Relaxed structures from a DFT study of Mn on W's site beside an adatom of H in free-standing monolayer 2H-WSe2

They can include metastable forms and reference structures, such as a clean host or a free molecule. Learned potentials proposed many of the starting structures, and made any amorphous part.

A slab (HMnSe72W35, charge -1, net moment 3 μB), relaxed in rev-vdW-DF2:
109
Lattice="19.8263 0 0 -9.9132 17.1701 0 0 0 19" pbc="T T F"
Se 3.307 1.909 7.203
Se 6.62 1.905 7.216
Se 9.922 1.906 7.236
Se -0.004 1.966 7.196
Se -1.66 4.778 7.23
Se 1.655 4.814 7.193
Se 4.96 4.78 7.216
Se 8.266 4.773 7.232
Se 11.57 4.768 7.245
Se -3.307 7.632 7.242
Se -0.003 7.644 7.232
Se 3.308 7.649 7.228
Se 6.611 7.64 7.236
Se 9.914 7.636 7.245
Se 13.218 7.632 7.247
Se -4.957 10.491 7.242
Se -1.649 10.495 7.237
Se 1.658 10.504 7.239
Se 4.961 10.506 7.249
Se -6.606 13.344 7.23
Se -3.295 13.345 7.232
Se 0.012 13.354 7.239
Se -8.213 16.184 7.196
Se -4.916 16.196 7.193
Se -1.635 16.21 7.228
Se 1.666 16.214 7.249
Se 13.22 1.901 7.264
Se 16.499 1.882 7.275
Se 14.869 4.764 7.256
Se 8.256 10.499 7.264
Se 11.56 10.495 7.256
Se 9.879 13.348 7.275
Se 3.325 13.366 7.271
Se 6.624 13.378 7.283
Se 4.984 16.217 7.283
Se 8.404 16.299 7.537
Mn 0.346 0.2 8.768
W 9.915 -0.001 8.918
W 1.652 2.921 8.866
W 4.96 2.864 8.883
W 8.261 2.859 8.906
W 11.559 2.862 8.928
W 14.865 2.865 8.948
W 18.118 2.888 8.922
W -3.297 5.73 8.926
W 0.008 5.731 8.904
W 3.302 5.734 8.898
W 6.607 5.725 8.906
W 9.913 5.723 8.92
W 13.216 5.726 8.928
W -4.953 8.587 8.925
W -1.653 8.59 8.918
W 1.653 8.593 8.913
W 4.956 8.587 8.918
W 8.258 8.579 8.928
W 11.567 8.582 8.928
W -3.301 11.444 8.918
W 0.002 11.448 8.92
W 3.303 11.444 8.933
W 6.595 11.448 8.947
W 9.913 11.441 8.949
W -6.599 11.45 8.927
W 11.56 14.247 8.922
W -4.946 14.312 8.904
W -1.645 14.305 8.913
W 1.649 14.309 8.933
W -6.557 17.14 8.867
W -3.297 17.163 8.897
W 3.299 17.158 8.947
W 16.447 0.034 9.022
W 8.253 14.226 9.022
W 4.966 14.314 8.972
Se 0.014 1.873 10.503
Se 3.293 1.901 10.535
Se -8.284 16.246 10.503
Se 6.598 1.907 10.574
Se 9.9 1.907 10.598
Se 13.2 1.912 10.619
Se -1.635 4.781 10.604
Se 1.656 4.776 10.586
Se 4.95 4.761 10.574
Se 8.253 4.765 10.589
Se 11.56 4.771 10.605
Se 14.869 4.786 10.613
Se -3.299 7.636 10.605
Se 0.003 7.633 10.591
Se 3.301 7.627 10.59
Se 6.602 7.62 10.598
Se 9.912 7.626 10.605
Se 13.221 7.633 10.607
Se -4.95 10.495 10.605
Se -1.65 10.494 10.6
Se 1.646 10.488 10.604
Se 4.945 10.477 10.614
Se 8.256 10.475 10.619
Se 11.579 10.483 10.613
Se 3.289 13.346 10.62
Se -6.59 13.364 10.604
Se -3.302 13.356 10.591
Se -0.007 13.352 10.605
Se -4.949 16.217 10.586
Se -1.657 16.216 10.59
Se 1.632 16.214 10.614
Se 16.512 1.956 10.655
Se 6.578 13.308 10.673
Se 9.95 13.322 10.656
Se 4.901 16.213 10.673
Se 8.232 16.199 10.731
H 7.309 15.667 11.807

A slab (HMnSe72W35, charge -2, net moment 4 μB), relaxed in rev-vdW-DF2:
109
Lattice="19.8263 0 0 -9.9132 17.1701 0 0 0 19" pbc="T T F"
Se 3.318 1.916 7.212
Se 6.622 1.907 7.226
Se 9.923 1.905 7.244
Se -0.004 1.975 7.207
Se -1.657 4.793 7.226
Se 1.655 4.81 7.203
Se 4.962 4.781 7.226
Se 8.268 4.773 7.241
Se -0.003 7.645 7.241
Se 3.304 7.645 7.236
Se 6.612 7.641 7.244
Se -1.652 10.493 7.242
Se 1.651 10.5 7.245
Se -6.591 13.339 7.227
Se -3.294 13.345 7.241
Se 0.005 13.35 7.244
Se -8.204 16.179 7.207
Se -4.92 16.199 7.203
Se -1.64 16.209 7.236
Se 13.225 1.898 7.269
Se 16.517 1.876 7.289
Se 11.573 4.768 7.254
Se 14.874 4.761 7.263
Se -3.306 7.633 7.251
Se 9.915 7.638 7.254
Se 13.22 7.632 7.255
Se -4.956 10.49 7.251
Se 4.953 10.499 7.255
Se 8.256 10.504 7.269
Se 11.56 10.5 7.263
Se 3.308 13.357 7.272
Se 6.596 13.363 7.268
Se 9.883 13.366 7.289
Se 1.656 16.21 7.255
Se 4.957 16.201 7.268
Se 8.335 16.259 7.504
Mn 0.347 0.2 8.808
W -1.685 2.92 8.922
W 1.685 2.927 8.883
W 4.964 2.866 8.896
W 8.266 2.86 8.915
W 11.563 2.859 8.934
W -3.29 5.731 8.934
W 0.004 5.733 8.914
W 3.299 5.736 8.908
W 6.61 5.728 8.916
W 9.915 5.725 8.928
W 13.22 5.727 8.936
W -4.953 8.587 8.934
W -1.653 8.593 8.927
W 1.652 8.594 8.921
W 4.952 8.584 8.925
W 8.258 8.585 8.934
W 11.57 8.585 8.936
W -3.298 11.442 8.927
W -0.004 11.445 8.928
W 3.294 11.439 8.938
W 6.584 11.446 8.95
W -6.595 11.455 8.934
W -8.228 14.251 8.922
W -4.947 14.307 8.914
W -1.645 14.304 8.921
W 1.64 14.303 8.938
W 3.292 17.149 8.95
W -6.535 17.166 8.883
W -3.296 17.159 8.908
W -0.003 17.167 8.925
W 16.413 0 9.006
W 14.871 2.86 8.952
W 9.913 11.449 8.952
W 8.207 14.214 9.006
W 4.947 14.303 8.969
Se 0.016 1.891 10.521
Se -8.267 16.239 10.521
Se 3.308 1.91 10.559
Se 6.604 1.907 10.585
Se 9.905 1.906 10.605
Se 13.207 1.907 10.622
Se 16.531 1.936 10.637
Se -1.635 4.789 10.621
Se 1.658 4.78 10.599
Se 4.954 4.766 10.585
Se 8.256 4.767 10.597
Se 11.564 4.77 10.61
Se 14.873 4.779 10.618
Se -3.299 7.636 10.612
Se 0.003 7.634 10.599
Se 3.299 7.627 10.6
Se 6.603 7.625 10.605
Se 9.913 7.63 10.61
Se 13.222 7.633 10.615
Se -4.95 10.495 10.612
Se -1.652 10.493 10.611
Se 1.641 10.487 10.613
Se 4.939 10.474 10.619
Se 8.255 10.484 10.622
Se 11.576 10.491 10.618
Se -0.01 13.348 10.613
Se 3.279 13.34 10.626
Se 9.942 13.348 10.637
Se -6.583 13.36 10.621
Se -3.3 13.355 10.599
Se -4.944 16.216 10.599
Se -1.658 16.214 10.6
Se 1.627 16.21 10.619
Se 6.558 13.301 10.678
Se 4.884 16.199 10.678
Se 8.217 16.191 10.688
H 7.32 15.672 11.797
